Relaxed point defects in Bi3SbSe6 (P21/m)

Each is one defect in a periodic cell, named by the atoms that it adds and removes. Nearby atoms may have rearranged, and its site needn't be the most stable one. Unless it was free, the lattice is the bulk crystal's, which may come from another functional.

Se in place of one Sb atom (Bi18Sb5Se37, charge -3), relaxed in r2SCAN+rVV10:
60
Lattice="12.1962 0 0.009 0 12.2803 0 -3.8015 0 11.7126" pbc="T T T"
Se 9.679 0.891 0.276
Sb 10.12 5.09 0.301
Sb 10.126 9.445 0.354
Se 4.458 1.051 0.797
Se 4.32 9.106 0.826
Se 4.388 5.205 0.862
Se 11.364 7.237 1.301
Bi 6.451 3.078 1.626
Se 11.67 3.47 1.622
Bi 6.37 11.263 1.623
Bi 6.569 7.196 1.695
Se -0.364 10.854 1.699
Se 8.403 0.963 2.18
Se 8.417 5.097 2.385
Se 8.408 9.312 2.407
Se 1.938 1.024 3.038
Se 2.004 5.258 3.307
Se 2.014 9.036 3.348
Bi -0.743 0.978 3.594
Bi -0.668 5.122 3.971
Bi -0.665 9.159 4.035
Se 5.395 3.083 4.514
Se 5.395 11.243 4.517
Se 5.387 7.175 4.563
Bi 2.566 3.043 5.122
Bi 2.581 11.267 5.128
Bi 2.59 7.142 5.372
Se -0.35 2.957 5.652
Se -0.343 11.368 5.679
Se 8.665 1.022 5.839
Se 8.733 5.13 5.915
Se 8.748 9.2 5.933
Se -0.228 7.154 6.036
Bi 5.848 1.028 6.568
Bi 5.859 5.115 6.61
Bi 5.872 9.212 6.619
Se 2.998 1.014 7.17
Se 3.08 4.928 7.305
Se 3.086 9.366 7.296
Bi 9.105 3.072 7.77
Bi 9.213 7.155 7.79
Bi 9.107 11.275 7.781
Se 6.476 3.046 8.565
Se 6.532 7.16 8.612
Se 6.478 11.291 8.591
Se -0.096 3.107 9.231
Se -0.105 11.259 9.216
Se -0.155 7.125 9.313
Bi 1.842 1.027 9.948
Bi 1.911 5.097 10.027
Bi 1.861 9.219 9.991
Se -3.097 4.99 10.248
Se -3.066 9.306 10.266
Se -3.127 1.02 10.38
Se 3.773 3.09 10.808
Se 3.841 7.197 10.836
Se 3.703 11.207 10.799
Sb -1.641 3.068 11.386
Sb -1.63 11.238 11.388
Sb -1.303 7.138 11.588

Se in place of one Sb atom (Bi18Sb5Se37, charge -2, atomic moments summing to 0.7 μB), relaxed in r2SCAN+rVV10:
60
Lattice="12.1962 0 0.009 0 12.2803 0 -3.8015 0 11.7126" pbc="T T T"
Sb 10.112 5.078 0.328
Sb 10.046 9.294 0.33
Se 9.723 0.814 0.425
Se 4.476 1 0.826
Se 4.336 9.054 0.79
Se 4.463 5.095 0.855
Se 11.4 7.212 1.362
Se 11.574 11.037 1.545
Bi 6.462 3.048 1.635
Se 11.645 3.441 1.635
Bi 6.369 11.187 1.634
Bi 6.531 7.128 1.679
Se 8.378 0.868 2.303
Se 8.415 5.069 2.402
Se 8.393 9.213 2.409
Se 1.884 1.078 3.064
Se 2.014 5.28 3.232
Se 1.921 9.19 3.206
Bi -0.755 1.1 3.822
Bi -0.65 5.169 3.925
Bi -0.728 9.253 4.016
Se 5.423 3.086 4.531
Se 5.402 7.196 4.547
Se 5.407 11.27 4.525
Bi 2.602 3.11 5.109
Bi 2.585 11.317 5.092
Bi 2.58 7.231 5.234
Se -0.306 3.077 5.744
Se -0.315 11.385 5.755
Se 8.679 1.039 5.873
Se 8.725 5.131 5.907
Se -0.249 7.268 5.937
Se 8.727 9.231 5.909
Bi 5.831 1.042 6.607
Bi 5.847 5.148 6.609
Bi 5.851 9.236 6.624
Se 2.997 1.07 7.167
Se 3.033 5.081 7.225
Se 3.061 9.377 7.245
Bi 9.195 7.178 7.743
Bi 9.107 3.104 7.79
Bi 9.128 11.296 7.76
Se 6.477 3.068 8.586
Se 6.543 7.174 8.606
Se 6.509 11.279 8.615
Se -0.085 11.224 9.25
Se -0.073 3.037 9.263
Se -0.096 7.041 9.252
Bi 1.867 0.982 9.971
Bi 1.931 5.046 10.007
Bi 1.886 9.167 9.957
Se -3.059 4.989 10.278
Se -2.996 9.2 10.316
Se -3.101 0.988 10.394
Se 3.834 3.02 10.826
Se 3.845 7.138 10.823
Se 3.723 11.133 10.81
Sb -1.618 3.033 11.415
Sb -1.591 11.215 11.417
Sb -1.364 7.146 11.481
